Relaxed structures from a DFT study of interstitial F in amorphous In-Ga-Zn oxide (In:Ga:Zn = 1:3:2)

They can include metastable forms and reference structures, such as a clean host or a free molecule. Learned potentials proposed many of the starting structures, and made any amorphous part.

A periodic cell (FGa36In12O96Zn24, charge -1), relaxed in r2SCAN:
169
Lattice="12.7676 0 0 0 12.7676 0 0 0 12.7676" pbc="T T T"
In 3.037 2.363 0.024
Ga 2.468 5.938 0.027
O 8.823 6.394 0.211
O 11.297 0.355 0.388
O 3.508 4.486 0.46
Ga 7.254 7.389 0.49
Ga 8.945 3.985 0.563
In 12.429 4.342 0.62
O 5.723 6.32 0.637
O 4.292 8.984 0.734
O 7.25 9.36 0.826
Zn 9.373 0.313 1.016
O 0.497 8.48 0.956
Ga 2.385 9.161 1.036
Ga 8.854 10.217 1.112
O 6.818 0.71 1.234
Ga 12.589 1.362 1.213
Ga 11.756 9.48 1.168
O 11.592 6.359 1.274
O 9.06 2.177 1.375
O 10.035 8.827 1.389
O 6.858 3.918 1.511
O 2.522 7.258 1.461
Zn 2.499 12.259 1.561
Ga 5.524 12.317 1.707
O 1.195 5.181 1.774
Zn 5.622 9.567 1.944
Ga 0.555 6.929 2.044
Zn 4.391 7.027 1.956
Ga 7.33 2.242 2.056
O 2.583 2.583 2.114
O 11.967 2.866 2.109
In 9.653 6.696 2.236
O 0.846 0.331 2.326
O 9.5 4.557 2.328
O 7.542 7.08 2.447
O 2.295 10.482 2.35
Ga 2.738 4.348 2.502
O 9.011 11.501 2.459
O 4.074 0.123 2.663
Zn 6.37 5.287 2.726
O 11.898 10.275 2.808
O 4.285 5.311 3.069
O 5.902 11.094 3.064
Ga 10.607 3.398 3.236
O 5.242 8.242 3.345
Zn 2.063 1.548 3.626
In 0.806 11.315 3.634
O 0.256 7.599 3.776
Zn 10.41 11.37 3.789
O 7.122 2.057 3.887
Zn 11.366 8.592 3.95
Zn 7.587 11.055 3.987
O 1.936 4.671 4.242
O 10.021 7.21 4.206
Ga 6.884 7.671 4.157
O 10.152 1.905 4.271
Ga 4.153 11.968 4.3
O 11.46 4.41 4.583
O 6.689 5.842 4.575
O 7.817 9.201 4.617
O 11.938 12.203 4.722
O 2.305 12.518 4.655
Zn 5.433 1.847 4.834
Zn 3.5 5.757 4.787
O 2.962 7.618 4.844
Ga 8.501 1.43 4.909
Ga 4.373 8.746 4.929
O 3.598 2.336 5.037
Ga 0.452 4.002 5.008
O 8.649 12.305 5.043
O 0.695 2.138 5.107
Ga 1.267 8.137 5.225
O 10.624 9.903 5.17
O 3.776 10.405 5.257
Zn 10.095 5.676 5.439
O 5.51 12.71 5.35
O 0.999 9.995 5.465
In 11.647 1.234 5.661
O 5.737 8.013 5.897
O 8.728 4.341 5.971
Ga 6.97 4.822 6.052
In 9.19 8.771 6.119
Zn 2.31 1.129 6.259
O 5.799 3.363 6.283
In 11.911 10.914 6.513
Ga 3.875 3.389 6.572
Ga 2.352 10.991 6.552
O 3.468 5.211 6.67
O 8.465 1.609 6.761
O 0.513 4.585 6.809
O 9.768 7.002 6.91
O 1.004 7.371 6.878
Ga 8.783 12.232 6.928
O 3.357 12.432 7.129
Ga 5.244 12.345 7.202
O 10.608 12.57 7.191
O 0.75 12.116 7.276
O 11.348 2.336 7.388
Ga 1.835 5.792 7.356
Zn 9.41 3.316 7.48
O 8.848 10.339 7.535
O 6.488 5.716 7.636
Ga 5.818 7.439 7.604
Zn 6.804 2.114 7.663
O 2.676 2.514 7.671
O 7.154 12.214 7.787
O 11.699 9.423 7.913
O 5.258 10.526 7.906
O 5.21 1.277 8.029
O 2.364 9.815 8.04
Ga 12.218 3.805 8.055
Zn 0.702 8.739 8.323
O 10.571 4.637 8.434
Ga 7.074 10.41 8.421
O 7.075 8.489 8.487
O 4.311 7.652 8.618
Ga 4.001 9.499 8.834
Zn 10.859 0.937 8.851
In 10.132 6.682 8.89
O 7.649 3.337 8.961
Zn 10.296 10.052 9.08
Ga 0.939 12.139 9.102
In 3.558 1.365 9.229
O 1.891 5.764 9.17
Ga 6.92 5.021 9.344
O 12.712 3.653 9.812
Zn 3.787 6.066 9.782
O 8.258 6.167 9.842
O 2.567 12.375 9.783
O 10.095 11.909 9.916
O 12.63 0.762 9.978
O 9.601 8.479 9.969
O 10.027 2.231 10.056
Ga 7.835 7.979 10.114
O 0.056 10.896 10.083
O 0.702 8.145 10.2
O 5.389 5.037 10.339
O 7.426 10.599 10.271
Zn 10.848 3.993 10.44
Ga 0.597 6.308 10.4
F 4.94 0.167 10.488
Ga 8.3 2.495 10.546
O 11.464 6.205 10.467
O 4.452 9.834 10.604
Ga 0.751 2.277 10.704
O 2.556 2.463 10.685
Ga 8.488 11.968 10.836
O 7.671 0.824 10.966
Ga 0.554 9.576 11.308
O 3.244 6.88 11.437
In 11.579 12.076 11.418
O 6.634 8.071 11.495
In 3.503 11.538 11.477
Zn 4.566 8.155 11.738
O 7.824 3.731 11.819
Zn 6.286 10.13 11.801
O 0.872 5.483 11.987
Zn 6.06 0.837 12.053
Zn 10.588 6.394 12.186
O 2.059 10.107 12.2
O 5.064 2.417 12.302
O 11.812 10.171 12.264
O 10.575 4.272 12.352
In 5.65 4.393 12.422
O 0.556 2.447 12.579
O 9.045 11.534 12.556
O 2.747 0.281 12.676
O 5.371 11.625 12.74

A periodic cell (FGa36In12O96Zn24, charge -1), relaxed in HSE06:
169
Lattice="12.7676 0 0 0 12.7676 0 0 0 12.7676" pbc="T T T"
In 3.053 2.361 0.017
Ga 2.459 5.938 0.021
O 8.839 6.45 0.199
O 11.31 0.358 0.365
O 3.497 4.488 0.451
Ga 7.257 7.394 0.485
Ga 8.978 3.923 0.56
In 12.433 4.343 0.616
O 5.738 6.312 0.636
O 4.287 8.956 0.763
O 7.264 9.35 0.826
Zn 9.398 0.29 1.024
O 0.493 8.482 0.962
Ga 2.381 9.16 1.051
Ga 8.862 10.207 1.115
O 6.773 0.726 1.234
Ga 12.589 1.367 1.2
Ga 11.766 9.493 1.18
O 11.593 6.351 1.271
O 9.044 2.147 1.379
O 10.055 8.839 1.412
O 6.841 3.904 1.52
O 2.505 7.252 1.453
Zn 2.49 12.271 1.573
Ga 5.521 12.3 1.714
O 1.189 5.179 1.763
Zn 4.384 7.035 1.943
Zn 5.64 9.556 1.944
Ga 0.55 6.926 2.041
Ga 7.316 2.238 2.061
O 2.594 2.583 2.1
O 11.952 2.866 2.089
In 9.647 6.682 2.217
O 0.832 0.338 2.324
O 9.507 4.541 2.303
O 2.268 10.487 2.348
O 7.543 7.072 2.447
Ga 2.738 4.349 2.479
O 9.029 11.491 2.458
O 4.074 0.092 2.671
Zn 6.362 5.292 2.717
O 11.912 10.284 2.818
O 4.271 5.319 3.054
O 5.931 11.085 3.052
Ga 10.615 3.402 3.236
O 5.25 8.237 3.351
Zn 2.047 1.566 3.622
In 0.805 11.325 3.64
O 0.261 7.604 3.772
Zn 10.425 11.357 3.796
O 7.123 2.044 3.889
Zn 11.359 8.581 3.945
Zn 7.602 11.035 3.984
O 1.923 4.659 4.221
O 10.024 7.191 4.177
Ga 6.887 7.662 4.156
O 10.149 1.917 4.277
Ga 4.128 11.979 4.319
O 11.46 4.41 4.579
O 6.685 5.839 4.577
O 7.827 9.18 4.633
O 2.292 12.532 4.646
O 11.943 12.209 4.736
Zn 5.431 1.846 4.84
Zn 3.463 5.769 4.764
O 2.959 7.634 4.843
Ga 8.501 1.422 4.907
Ga 4.377 8.749 4.924
O 3.593 2.339 5.039
Ga 0.449 4.007 5.007
O 8.652 12.302 5.041
O 0.68 2.147 5.104
Ga 1.266 8.148 5.22
O 10.64 9.895 5.181
O 3.768 10.403 5.248
Zn 10.087 5.687 5.439
O 5.493 12.712 5.354
O 1.002 10.003 5.467
In 11.642 1.242 5.65
O 5.731 8.019 5.9
O 8.715 4.365 5.995
Ga 6.957 4.827 6.056
In 9.2 8.782 6.126
Zn 2.322 1.124 6.259
O 5.786 3.366 6.291
In 11.916 10.928 6.515
Ga 3.862 3.401 6.559
Ga 2.349 10.977 6.563
O 3.438 5.21 6.651
O 8.452 1.61 6.752
O 0.508 4.585 6.808
O 9.802 7.032 6.912
O 1.004 7.379 6.871
Ga 8.785 12.228 6.919
O 3.358 12.417 7.111
Ga 5.24 12.333 7.203
O 10.603 12.572 7.189
O 0.758 12.103 7.292
O 11.348 2.335 7.373
Ga 1.82 5.799 7.355
Zn 9.406 3.31 7.477
O 8.852 10.337 7.534
O 6.467 5.722 7.635
Ga 5.817 7.45 7.603
Zn 6.79 2.115 7.662
O 2.704 2.503 7.673
O 7.158 12.198 7.762
O 11.72 9.47 7.929
O 5.261 10.526 7.918
Ga 12.21 3.802 8.045
O 2.373 9.811 8.049
O 5.22 1.24 8.061
Zn 0.704 8.743 8.33
O 10.572 4.639 8.422
Ga 7.079 10.412 8.423
O 7.071 8.495 8.49
O 4.321 7.66 8.628
Zn 10.873 0.937 8.849
Ga 4.007 9.502 8.843
In 10.112 6.666 8.886
O 7.62 3.336 8.971
Zn 10.285 10.042 9.079
Ga 0.959 12.136 9.111
In 3.567 1.37 9.237
O 1.878 5.778 9.165
Ga 6.9 5.02 9.337
O 12.711 3.633 9.794
Zn 3.782 6.073 9.786
O 8.24 6.163 9.825
O 2.589 12.38 9.78
O 10.11 11.904 9.937
O 12.642 0.757 9.978
O 10.011 2.247 10.018
O 9.59 8.461 9.952
Ga 7.826 7.972 10.112
O 0.096 10.91 10.12
O 0.688 8.152 10.213
O 5.389 5.037 10.35
O 7.436 10.615 10.266
Zn 10.857 3.99 10.431
Ga 0.588 6.317 10.399
F 4.939 0.187 10.528
Ga 8.294 2.497 10.539
O 11.459 6.201 10.451
O 4.445 9.844 10.612
Ga 0.753 2.276 10.704
O 2.555 2.45 10.687
Ga 8.501 11.972 10.846
O 7.687 0.826 10.975
Ga 0.568 9.576 11.329
O 3.244 6.878 11.441
In 11.602 12.069 11.413
O 6.631 8.083 11.493
In 3.503 11.545 11.487
Zn 4.549 8.171 11.748
O 7.844 3.716 11.834
Zn 6.293 10.137 11.792
O 0.863 5.49 11.982
Zn 6.073 0.86 12.067
Zn 10.598 6.392 12.184
O 2.078 10.098 12.211
O 5.064 2.442 12.285
O 10.587 4.264 12.348
O 11.83 10.181 12.279
In 5.655 4.4 12.43
O 0.549 2.451 12.571
O 9.033 11.525 12.565
O 2.76 0.285 12.684
O 5.359 11.599 12.758
